Relaxed structures: amorphous SiO2/HfO2 with an oxide layer of 50% Dy and 50% Te

Each slab has the added oxide between SiO2 below and HfO2 above. Learned potentials melted, quenched and relaxed it. DFT then relaxed only its middle, for up to 12 steps.

A slab (Dy4Hf24O110Si24Te4), relaxed in r2SCAN:
166
Lattice="10.5 0 0 0 10.5 0 0 0 30" pbc="T T F"
O 4.05 3.231 5.358
O 6.595 4.036 5.43
O 1.349 4.02 5.61
O 7.47 6.649 5.621
O 6.12 1.372 5.767
O 3.249 5.728 5.84
O 5.039 7.69 5.776
Si 5.555 2.891 5.942
O 9.084 4.483 6.029
O 6.96 9.418 5.977
Si 2.902 4.169 6.09
Si 7.578 5.099 6.195
Si 6.583 7.89 6.257
O 8.576 0.774 6.449
Si 0.034 3.964 6.595
Si 3.808 7.034 6.605
Si 7.029 0.372 6.703
O 2.605 8.134 6.714
O 0.534 10.145 6.946
O 0.008 2.388 6.982
Si 9.966 0.881 7.259
O 5.448 2.96 7.549
Si 1.488 8.949 7.6
O 2.979 3.756 7.681
O 6.995 5.216 7.73
O 0.316 5.029 7.786
O 6.71 7.757 7.881
O 4.504 6.445 7.979
O 0.514 7.755 8.156
O 6.599 0.377 8.328
Si 6.077 6.374 8.448
Si 4.164 3.02 8.506
O 2.411 9.719 8.686
O 9.461 0.794 8.789
Si 0.559 6.25 8.797
O 3.743 1.508 8.914
O 9.501 6.376 9.416
Si 2.566 0.611 9.525
O 1.239 1.546 9.583
Si 6.968 9.971 9.726
O 4.53 3.848 9.844
O 8.075 8.747 9.802
O 1.699 6.182 9.936
O 6.696 6.421 9.965
Si 10.279 1.111 10.148
Si 8.279 7.135 10.178
O 5.564 9.265 10.259
O 6.96 3.171 10.646
O 7.441 0.572 10.835
O 9.463 2.297 10.884
O 2.889 0.289 11.069
Si 5.413 3.38 11.131
O 3.467 7.825 11.082
O 10.443 10.369 11.129
Si 7.91 2.047 11.338
Si 2.065 7.037 11.303
Si 4.813 8.609 11.539
O 4.902 1.902 11.607
O 8.505 6.794 11.709
O 0.897 8.073 11.661
Si 3.885 0.818 12.224
O 5.349 4.43 12.319
Si 0.262 9.393 12.389
O 2.153 5.937 12.524
O 5.579 7.666 12.597
O 4.605 9.888 12.606
Dy 6.933 5.92 12.748
O 7.86 2.261 12.923
O 9.343 9.042 13.078
Te 0.678 4.838 13.192
O 1.206 10.035 13.495
O 3.269 1.473 13.553
O 7.878 4.577 14.29
O 10.45 6.116 14.348
Si 7.558 2.963 14.372
O 1.646 3.832 14.367
O 7.65 7.341 14.406
Si 8.432 8.828 14.372
Te 4.164 3.253 14.472
Dy 5.509 8.837 14.547
O 7.292 9.918 14.546
O 5.948 2.571 14.647
Dy 1.934 0.401 15.246
O 3.764 9.75 15.415
O 8.469 2.319 15.496
O 4.794 4.908 15.586
O 9.309 8.512 15.723
Hf 8.999 6.249 15.751
O 3.598 2.212 15.981
O 4.992 7.469 16.376
O 10.017 4.578 16.741
O 1.674 8.966 16.692
O 0.096 0.581 16.783
O 7.275 5.848 16.778
Te 5.467 5.769 17.103
Dy 9.41 2.419 17.319
O 10.221 6.96 17.323
Hf 3.624 8.917 17.26
Hf 10.37 9.18 17.368
O 5.52 10.004 17.443
Hf 4.674 1.562 17.622
O 6.309 2.615 17.629
Te 0.74 5.4 18.022
O 3.132 0.175 18.261
O 3.204 7.49 18.604
O 7.977 8.215 18.594
O 3.666 2.843 18.784
O 8.277 0.774 18.87
O 8.367 3.782 18.9
O 0.45 3.749 19.08
Hf 6.649 9.707 19.063
Hf 6.886 2.55 19.534
O 10.314 9.152 19.459
O 5.596 0.945 19.647
O 10.436 6.092 19.707
O 0.744 1.093 20.002
O 5.507 8.39 19.97
Hf 2.631 0.737 20.104
Hf 9.017 7.652 20.151
O 5.8 3.99 20.283
Hf 9.456 4.29 20.438
Hf 9.474 0.445 20.481
Hf 3.902 3.979 20.464
Hf 3.769 7.716 20.46
O 3.148 5.801 20.894
O 2.789 9.398 20.943
O 8.476 2.329 20.997
O 8.276 5.87 20.957
O 8.145 9.394 20.965
O 2.901 2.405 21.126
O 4.205 0.605 22.65
O 9.453 0.605 22.643
O 9.452 4.102 22.645
O 4.2 7.599 22.644
O 9.449 7.601 22.639
O 4.202 4.101 22.651
O 1.675 0.604 22.844
O 6.922 0.6 22.84
O 1.672 4.102 22.844
O 6.921 4.099 22.843
O 1.669 7.602 22.833
O 6.92 7.601 22.833
Hf 2.789 2.354 23.134
Hf 8.037 2.351 23.128
Hf 2.786 5.853 23.128
Hf 8.036 5.851 23.122
Hf 2.786 9.351 23.126
Hf 8.036 9.35 23.12
Hf 0.199 0.6 24.231
Hf 5.45 0.598 24.235
Hf 0.197 4.102 24.233
Hf 5.45 4.1 24.236
Hf 0.197 7.601 24.225
Hf 5.449 7.599 24.228
O 4.152 2.354 24.614
O 9.4 2.353 24.605
O 4.15 5.854 24.605
O 6.594 5.852 24.65
O 9.399 5.856 24.601
O 4.152 9.35 24.6
O 9.401 9.352 24.596
O 6.594 2.348 24.654
O 1.343 2.352 24.658
O 1.341 5.854 24.652
O 1.343 9.348 24.65
O 6.595 9.347 24.65

A slab (Dy4Hf24O110Si24Te4), relaxed in r2SCAN:
166
Lattice="10.5 0 0 0 10.5 0 0 0 29" pbc="T T F"
O 5.556 5.339 5.044
O 2.915 6.08 5.071
O 3.831 10.454 5.084
O 4.749 7.971 5.165
O 6.627 9.704 5.188
O 1.243 9.675 5.319
Si 4.431 6.442 5.55
O 7.293 3.114 5.597
O 9.223 9.119 5.587
Si 5.069 9.499 5.624
O 1.045 4.351 5.705
O 0.517 7.113 5.703
Si 2.395 0.167 5.882
O 1.891 1.73 5.937
O 9.864 2.401 6.008
Si 6.113 4.17 6.043
Si 1.555 5.878 5.961
Si 0.204 8.68 6.095
Si 7.862 9.688 6.264
Si 0.844 2.901 6.441
O 4.822 3.277 6.515
Si 8.362 2.306 6.574
O 8.015 0.734 6.753
O 4.457 6.346 7.164
O 5.171 9.845 7.223
O 6.718 4.893 7.382
O 2.683 10.059 7.369
O 1.917 5.953 7.542
O 7.599 8.615 7.479
O 0.293 8.938 7.702
O 8.348 3.036 8.045
Si 4.509 2.993 8.095
O 0.941 3.118 8.055
Si 3.371 5.82 8.227
Si 4.021 10.445 8.204
O 3.85 1.557 8.294
Si 7.117 3.914 8.625
O 3.652 4.265 8.644
O 5.878 2.941 8.945
Si 7.51 8.388 9.085
Si 10.321 9.274 9.239
O 9.636 0.309 9.365
O 6.815 6.971 9.419
Si 1.105 3.259 9.631
O 3.525 6.694 9.555
O 9.045 8.322 9.596
O 4.086 9.866 9.678
O 7.586 4.619 9.986
O 6.619 9.422 9.969
O 1.279 4.827 10.058
O 10.214 2.739 10.238
O 2.292 2.455 10.419
O 0.928 9.182 10.375
Si 9.407 1.39 10.526
Si 6.996 5.955 10.661
Si 5.206 9.516 10.803
Si 4.141 6.609 11.03
O 7.987 1.857 11.211
O 5.471 5.686 11.224
O 4.608 8.093 11.44
Si 1.437 5.225 11.607
O 8.014 6.504 11.778
O 5.306 0.004 12.015
Si 2.497 2.459 12.048
O 2.892 5.998 11.957
O 9.913 0.877 12.085
O 0.211 6.111 12.068
Dy 0.851 9.699 12.445
O 1.585 3.841 12.487
O 2.21 0.989 12.64
Si 9.351 6.804 12.675
Si 8.632 1.859 12.752
O 3.855 2.908 12.797
O 9.704 8.329 12.916
O 9.231 3.307 13.169
Dy 4.478 0.908 13.755
O 7.895 1.113 13.936
O 9.045 6.02 14.089
Te 5.66 7.817 14.181
Dy 3.152 4.629 14.257
O 4.076 8.889 14.493
O 4.971 6.083 14.57
O 5.7 2.575 14.793
O 1.159 9.485 14.848
Te 9.273 4.308 14.946
O 0.605 4.575 15.01
O 5.898 0.015 15.416
O 3.13 0.885 15.587
O 2.644 6.353 15.56
O 6.787 7.858 15.632
Te 6.886 1.527 15.75
Te 10.098 10.056 15.796
O 9.467 8.314 16.11
O 3.72 3.913 16.217
Dy 0.631 6.64 16.207
Hf 2.983 9.354 16.257
O 9.079 5.694 16.687
Hf 4.244 5.926 16.823
Hf 3.661 2.036 17.1
O 4.248 7.991 17.155
Hf 7.856 7.411 17.323
O 1.459 8.42 17.261
O 0.36 0.22 17.372
O 6.192 5.944 17.419
O 9.822 3.036 17.503
O 5.653 1.95 17.589
O 3.543 10.362 17.927
O 0.9 5.605 18.101
O 2.197 2.342 18.323
O 6.634 8.803 18.282
Hf 9.432 4.71 18.551
O 3.767 5.485 18.669
O 9.204 8.721 18.661
Hf 0.376 1.976 18.84
O 7.656 3.786 19.049
Hf 4.585 8.905 18.986
O 8.108 6.314 19.062
Hf 0.784 8.947 19.133
O 8.163 0.905 19.252
Hf 6.559 2.121 19.429
Hf 6.253 5.449 19.411
O 2.751 7.977 19.484
Hf 2.082 6.067 19.623
Hf 7.751 9.573 19.726
O 5.626 0.112 19.916
O 0.299 0.225 19.947
O 0.064 3.706 19.927
O 5.34 3.698 19.994
O 0.347 7.214 20.022
O 5.414 7.253 19.996
O 1.474 2.016 21.592
O 6.724 2.016 21.59
O 1.476 5.517 21.594
O 6.725 5.518 21.591
O 1.478 9.011 21.596
O 6.726 9.014 21.592
O 4.198 2.024 21.785
O 9.447 2.015 21.784
O 4.196 5.527 21.788
O 9.448 5.519 21.788
O 4.198 9.022 21.787
O 9.45 9.016 21.787
Hf 0.064 0.267 22.074
Hf 5.313 0.272 22.073
Hf 0.063 3.768 22.074
Hf 5.313 3.775 22.073
Hf 0.067 7.268 22.079
Hf 5.315 7.273 22.076
Hf 2.727 2.023 23.176
Hf 7.975 2.016 23.174
Hf 2.727 5.523 23.18
Hf 7.978 5.517 23.177
Hf 2.73 9.02 23.18
Hf 7.979 9.016 23.177
O 1.432 0.273 23.549
O 6.68 0.271 23.548
O 1.431 3.773 23.549
O 6.681 3.771 23.548
O 6.686 7.268 23.55
O 3.874 0.274 23.598
O 9.123 0.266 23.599
O 3.874 3.774 23.6
O 9.123 3.765 23.597
O 1.436 7.267 23.555
O 3.879 7.275 23.607
O 9.128 7.268 23.605

A slab (Dy4Hf24O110Si24Te4), relaxed in r2SCAN:
166
Lattice="10.5 0 0 0 10.5 0 0 0 30" pbc="T T F"
O 7.792 6.409 5.481
O 9.318 0.576 5.594
O 6.5 4.325 5.634
O 5.131 6.697 5.589
O 0.735 9.336 5.618
O 4.4 3.028 5.671
O 9.634 3.344 5.765
O 7.236 1.981 5.919
O 1.735 3.892 5.856
O 2.828 7.731 5.878
O 10.344 5.91 5.972
Si 6.416 5.857 6.055
Si 5.953 2.95 6.236
O 9.013 8.357 6.234
Si 8.843 1.992 6.255
Si 9.833 9.723 6.331
Si 0.259 4.372 6.375
Si 9.035 6.769 6.436
Si 2.049 9.017 6.476
Si 3.193 3.701 6.584
O 2.794 10.474 6.583
Si 3.943 6.858 6.691
O 3.531 5.275 7.065
O 3.059 2.506 7.706
O 6.294 5.914 7.685
O 9.304 1.963 7.823
O 5.747 2.725 7.825
Si 2.815 0.906 7.936
O 4.352 7.884 7.928
O 9.842 10.011 7.931
O 0.318 4.396 8.002
O 8.743 6.346 8.009
O 1.593 8.544 7.958
O 1.346 0.961 8.627
Si 10.226 0.905 8.658
O 3.918 0.04 8.821
Si 7.461 5.685 8.787
O 7.516 4.09 9.104
Si 4.166 8.931 9.206
Si 6.111 3.272 9.284
Si 0.932 4.95 9.409
O 1.17 6.526 9.394
Si 1.401 8.107 9.5
O 4.875 4.17 9.798
O 2.347 4.255 9.781
O 7.1 6.505 10.075
O 2.879 8.462 10.112
O 5.495 8.855 10.106
O 9.764 0.704 10.206
O 0.181 8.76 10.313
O 6.5 2.34 10.569
O 10.481 4.604 10.647
Si 3.598 4.3 10.78
O 8.013 9.297 10.764
Si 9.574 9.769 11.019
Si 6.542 8.968 11.351
Si 7.232 6.217 11.646
Si 7.142 3.174 11.803
O 8.727 3.317 11.852
O 3.684 5.554 11.866
Si 9.666 4.646 12.026
O 6.558 4.739 11.966
O 8.775 6.023 12.033
O 3.533 3.221 12.052
O 6.584 7.556 12.239
O 5.957 10.068 12.393
O 9.803 9.791 12.591
O 6.689 2.514 13.224
Si 3.563 4.49 13.153
Te 4.154 9.964 13.194
O 10.373 4.626 13.438
O 4.843 4.402 14.192
O 2.379 4.693 14.163
O 1.389 7.49 14.274
O 4.54 8.529 14.278
O 1.704 10.438 14.264
O 4.504 0.842 14.354
Dy 10.473 9.059 14.479
Te 6.584 3.858 14.569
Te 1.066 1.636 14.732
Hf 0.796 5.791 14.822
O 9.465 6.861 15.269
O 10.01 0.812 15.533
O 6.267 2.555 15.819
O 2.213 1.927 16.146
O 7.035 7.555 16.349
Dy 4.854 7.779 16.264
Dy 4.375 1.116 16.497
Si 8.624 7.453 16.531
Dy 8.159 1.456 16.703
O 9.093 3.477 16.743
O 1.129 5.323 16.817
O 4.058 5.811 16.808
O 9.45 8.925 16.756
O 3.487 9.588 16.866
O 6.388 0.015 17.222
Hf 3.035 4.58 17.905
O 8.95 6.497 17.852
O 3.946 2.75 17.987
Hf 10.074 4.624 17.981
Te 6.649 4.53 18.25
O 6.631 2.542 18.39
O 1.226 8.276 18.476
O 1.185 3.548 18.645
O 4.771 8.158 18.588
Hf 10.044 9.569 18.625
O 9.107 0.914 18.669
Hf 2.95 9.45 18.723
O 8.166 8.809 18.979
Hf 6.279 9.698 19.037
O 1.325 0.285 19.167
O 4.327 0.345 19.233
O 8.32 4.181 19.2
O 4.911 4.649 19.228
O 2.836 5.906 19.513
O 6.71 6.14 19.467
Hf 4.904 2.236 19.835
O 10.207 5.88 19.902
Hf 1.293 2.116 20.008
Hf 8.44 7.066 19.974
Hf 8.111 2.185 20.064
Hf 4.792 6.779 20.073
Hf 1.287 7.053 20.107
O 6.66 0.729 20.199
O 3.054 8.282 20.54
O 10.104 8.456 20.492
O 10.018 2.779 20.608
O 3.061 2.861 20.572
O 6.37 8.223 20.621
O 6.477 3.246 20.708
O 1.276 1.858 22.211
O 4.773 1.859 22.21
O 8.274 1.86 22.212
O 1.276 7.11 22.203
O 4.777 7.111 22.202
O 8.278 7.111 22.204
O 1.276 4.385 22.401
O 4.773 4.385 22.398
O 8.275 4.387 22.4
O 1.276 9.637 22.4
O 4.781 9.638 22.399
O 8.279 9.639 22.397
Hf 3.024 3.268 22.693
Hf 6.524 3.271 22.69
Hf 10.024 3.27 22.692
Hf 3.028 8.522 22.683
Hf 6.529 8.522 22.683
Hf 10.026 8.521 22.686
Hf 1.277 0.605 23.794
Hf 4.779 0.605 23.793
Hf 8.278 0.606 23.794
Hf 1.277 5.858 23.788
Hf 4.775 5.858 23.786
Hf 8.276 5.858 23.788
O 3.024 1.898 24.169
O 6.521 1.903 24.166
O 10.028 1.901 24.166
O 3.026 4.708 24.217
O 6.524 4.713 24.212
O 10.025 4.71 24.215
O 3.025 7.151 24.155
O 6.526 7.153 24.158
O 10.029 7.151 24.16
O 3.029 9.956 24.213
O 6.531 9.959 24.215
O 10.024 9.957 24.218

A slab (Dy4Hf24O110Si24Te4), relaxed in r2SCAN:
166
Lattice="10.5 0 0 0 10.5 0 0 0 30" pbc="T T F"
O 3.676 7.601 5.433
O 5.307 5.463 5.648
O 3.082 10.198 5.566
O 2.122 2.226 5.729
O 2.661 4.949 5.723
O 0.123 4.007 5.924
O 5.762 9.239 5.939
Si 3.829 6.07 6.03
Si 4.127 9.036 6.112
O 0.396 0.261 6.157
O 7.866 4.524 6.181
O 7.292 7.121 6.173
O 8.358 9.813 6.236
Si 1.979 0.696 6.305
O 8.884 2.026 6.282
Si 1.704 3.715 6.286
Si 6.698 5.622 6.529
Si 9.169 3.607 6.607
Si 7.172 8.71 6.605
Si 9.377 0.523 6.735
O 3.804 6.419 7.612
O 4.008 9.13 7.728
O 2.336 0.606 7.9
O 1.901 3.538 7.888
O 6.119 5.39 8.08
O 9.402 3.874 8.192
O 7.287 8.563 8.239
O 9.405 0.626 8.362
O 8.967 6.445 8.476
Si 3.455 10.267 8.724
Si 4.685 5.792 8.804
Si 9.754 5.168 9.097
O 0.86 5.498 9.149
Si 8.414 7.812 9.15
O 4.608 0.813 9.246
Si 2.135 4.235 9.374
O 3.707 4.701 9.401
O 9.469 8.925 9.63
Si 9.13 0.013 9.836
O 2.622 9.527 9.876
O 2.744 2.639 10.04
O 4.927 6.769 10.086
O 7.578 0.41 10.19
Si 4.229 1.912 10.404
O 5.74 2.588 10.441
O 7.652 7.373 10.52
O 9.293 5.016 10.64
O 8.393 2.656 10.841
Si 7.063 1.775 10.939
O 1.796 4.543 11.129
O 1.74 7.333 11.129
O 10.07 0.335 11.173
Si 2.507 8.771 11.262
Si 4.622 6.977 11.661
Si 8.938 3.897 11.762
O 3.82 1.393 11.864
Si 1.973 5.94 11.925
O 3.984 8.464 11.857
Si 7.367 7.64 12.047
Dy 2.002 2.502 12.193
O 3.564 5.942 12.343
O 7.327 9.286 12.316
O 1.716 9.713 12.279
O 6.672 1.411 12.523
O 5.985 6.967 12.509
O 10.263 3.422 12.573
Si 0.284 10.402 12.587
O 7.756 4.254 12.764
O 8.511 7.168 13.07
O 1.014 5.92 13.243
O 0.676 1.171 13.476
O 10.073 9.26 13.507
Te 6.847 10.412 13.766
O 2.377 3.376 14.224
Si 9.077 8.186 14.175
O 8.304 0.987 14.344
Dy 7.131 3.113 14.426
O 5.141 3.865 14.437
Dy 0.131 3.14 14.716
Si 0.842 6.38 14.78
O 2.03 7.469 14.995
O 7.998 9.04 15.036
O 9.899 7.137 15.129
O 8.765 4.146 15.396
Te 3.62 4.254 15.38
Te 2.099 9.238 15.732
O 0.7 5.133 15.77
Dy 8.959 0.331 16.485
O 0.231 1.69 16.451
O 7.423 1.945 16.597
O 3.817 2.906 16.632
Hf 9.005 5.628 16.732
O 3.604 8.704 16.682
O 0.567 9.022 16.772
O 7.567 6.912 17.105
O 8.629 4.309 18.248
O 10.086 6.418 18.216
Te 0.477 2.442 18.322
O 9.146 1.422 18.426
O 2.203 1.571 18.378
Hf 7.269 2.636 18.449
O 5.495 1.583 18.486
O 5.707 4.097 18.515
O 2.265 4.165 18.544
O 9.007 9.214 18.498
O 5.728 9.424 18.469
Hf 3.917 2.928 18.725
Hf 7.212 8.037 18.727
Hf 3.902 8.369 18.678
O 2.128 9.463 18.738
O 2.416 6.983 18.964
Hf 0.56 8.081 18.96
O 5.29 6.954 19.106
Hf 5.641 0.295 20.049
Hf 9.265 5.359 20.023
O 7.631 6.596 20.046
Hf 9.062 0.124 20.076
Hf 2.183 0.348 20.137
O 0.388 1.372 20.067
O 7.393 1.366 20.139
Hf 1.997 5.344 20.085
Hf 5.888 5.304 20.095
O 3.856 1.497 20.325
O 0.365 4.124 20.518
O 3.956 4.391 20.485
O 0.355 6.697 20.473
O 7.369 9.348 20.535
O 0.313 9.386 20.545
O 3.967 9.374 20.504
O 7.493 4.095 20.561
O 2.161 0.037 22.201
O 5.661 0.04 22.196
O 9.152 0.039 22.198
O 2.163 5.289 22.206
O 5.665 5.291 22.208
O 9.155 5.29 22.21
O 2.166 2.76 22.395
O 5.662 2.763 22.4
O 9.161 2.763 22.398
O 2.164 8.01 22.397
O 5.667 8.009 22.401
O 9.163 8.009 22.397
Hf 0.414 3.876 22.687
Hf 3.914 3.876 22.688
Hf 7.412 3.88 22.691
Hf 0.413 9.124 22.683
Hf 3.916 9.124 22.681
Hf 7.414 9.126 22.681
Hf 2.163 1.287 23.785
Hf 5.662 1.285 23.784
Hf 9.16 1.289 23.784
Hf 2.165 6.539 23.789
Hf 5.666 6.538 23.794
Hf 9.163 6.54 23.793
O 0.414 2.433 24.207
O 3.911 2.432 24.214
O 7.412 2.434 24.214
O 0.415 5.242 24.161
O 3.914 5.242 24.163
O 7.411 5.243 24.172
O 0.414 7.685 24.212
O 3.915 7.684 24.212
O 7.416 7.687 24.216
O 0.406 10.492 24.154
O 3.916 10.49 24.154
O 7.409 10.492 24.156

A slab (Dy4Hf24O110Si24Te4), relaxed in r2SCAN:
166
Lattice="10.5 0 0 0 10.5 0 0 0 30" pbc="T T F"
O 2.317 4.683 5.351
O 4.77 3.497 5.545
O 10.159 4.002 5.514
O 4.715 6.122 5.622
O 7.372 3.883 5.904
Si 3.841 4.795 5.944
O 1.594 2.268 6.125
Si 1.159 3.825 6.14
O 6.919 7.622 6.156
O 6.469 1.469 6.377
Si 6.066 3.047 6.428
O 2.811 0.039 6.498
Si 8.874 3.632 6.465
O 8.157 9.908 6.498
Si 5.41 7.195 6.632
O 4.389 8.449 6.7
O 8.982 2.022 6.759
O 9.612 7.793 6.912
Si 8.081 8.376 7.04
Si 7.846 0.887 7.055
Si 2.26 1.358 7.274
Si 3.17 9.232 7.391
O 3.602 4.779 7.543
O 1.856 8.238 7.558
O 1.033 4.197 7.727
O 8.996 4.578 7.788
O 5.712 3.369 8
Si 0.318 7.854 8.033
O 3.384 2.216 8.086
O 5.585 6.609 8.147
O 1.217 0.791 8.377
Si 4.162 3.597 8.485
O 7.768 0.681 8.64
Si 10.361 4.846 8.641
O 7.567 8.204 8.599
O 0.245 6.421 8.807
O 3.718 9.927 8.767
O 10.392 9.069 9.009
Si 6.316 7.47 9.339
Si 0.461 10.491 9.633
O 5.522 0.764 9.798
Si 7.042 1.192 9.988
O 0.053 3.973 10.025
O 4.408 4.043 10.006
O 5.442 8.616 10.112
Si 4.596 9.989 10.084
O 10.157 1.337 10.178
O 6.896 2.764 10.409
O 6.738 6.401 10.449
Si 0.475 2.603 10.835
O 2.082 2.183 10.935
Si 5.552 3.467 11.017
O 0.98 9.9 11.084
O 7.692 0.37 11.232
O 3.702 10.485 11.348
Si 3.246 1.47 11.879
O 4.626 2.434 11.88
Si 6.197 6.199 11.986
O 6.046 4.539 12.113
O 9.559 8.356 12.175
O 4.787 6.845 12.268
O 1.665 7.584 12.273
Si 0.652 8.786 12.268
O 10.48 2.77 12.378
O 7.448 6.699 12.893
Te 7.955 0.55 13.104
Si 8.428 7.928 13.285
O 2.981 1.535 13.447
Dy 3.05 6.425 13.438
O 7.408 9.267 13.368
O 2.004 4.441 13.535
O 6.401 1.322 13.668
O 0.703 9.621 13.747
Te 0.9 3.047 14.077
Dy 4.797 2.846 14.216
O 4.77 5.32 14.613
O 9.063 7.677 14.707
O 9.882 3.87 14.756
O 2.558 7.801 15.095
O 6.58 3.73 15.404
Te 1.708 9.401 15.381
Si 5.81 5.096 15.801
O 3.37 3.052 15.904
Dy 8.613 3.85 16.505
Te 7.674 0.442 16.63
O 6.973 5.921 16.61
O 0.458 8.872 16.703
Dy 8.769 7.431 16.759
O 6.198 1.556 16.904
O 9.078 1.755 16.994
O 9.912 5.541 17.067
O 7.041 9.065 17.085
O 4.786 4.948 17.16
Si 3.586 3.79 17.273
O 2.282 4.24 18.184
O 4.276 2.927 18.466
O 7.218 3.729 18.649
O 4.903 7.267 18.642
O 2.055 0.205 18.708
O 7.473 0.354 18.701
O 10.163 3.571 18.703
Hf 0.579 5.552 18.678
O 2.019 7.179 18.713
O 10.008 7.413 18.699
O 4.918 0.108 18.79
O 10.043 0.059 18.767
Hf 6.146 5.614 18.82
O 7.443 7.183 18.805
Hf 0.539 1.762 18.998
Hf 5.949 1.86 19.035
Hf 6.035 8.906 18.975
Hf 0.82 8.953 19.01
O 4.564 5.255 20.097
Hf 3.448 0.134 20.222
Hf 3.293 3.658 20.249
Hf 8.617 3.687 20.221
Hf 3.408 7.103 20.153
Hf 8.695 0.12 20.319
O 9.777 5.443 20.3
Hf 8.74 7.208 20.33
O 9.742 1.889 20.513
O 1.893 2.079 20.523
O 4.495 8.863 20.483
O 4.515 1.916 20.61
O 9.845 8.934 20.622
O 7.248 8.992 20.649
O 7.234 1.968 20.682
O 2.028 5.348 20.657
O 7.247 5.416 20.661
O 2.016 8.934 20.671
O 3.12 0.179 22.343
O 3.118 3.681 22.347
O 3.114 7.188 22.345
O 8.366 7.177 22.349
O 8.371 0.173 22.351
O 8.369 3.678 22.35
O 0.594 0.18 22.538
O 5.846 0.179 22.543
O 0.593 3.681 22.538
O 5.845 3.68 22.544
O 0.589 7.182 22.538
O 5.841 7.18 22.541
Hf 1.711 1.931 22.828
Hf 6.961 1.929 22.836
Hf 1.707 5.433 22.829
Hf 6.957 5.431 22.835
Hf 1.71 8.931 22.827
Hf 6.959 8.929 22.834
Hf 4.373 0.178 23.928
Hf 9.628 0.176 23.93
Hf 4.373 3.679 23.931
Hf 9.625 3.678 23.931
Hf 4.37 7.181 23.929
Hf 9.623 7.179 23.931
O 3.082 1.932 24.299
O 8.334 1.931 24.306
O 3.078 5.435 24.3
O 8.332 5.431 24.305
O 3.081 8.936 24.3
O 8.332 8.928 24.307
O 0.274 1.928 24.351
O 5.522 1.929 24.357
O 0.272 5.43 24.354
O 5.519 5.43 24.357
O 0.274 8.93 24.354
O 5.521 8.927 24.356
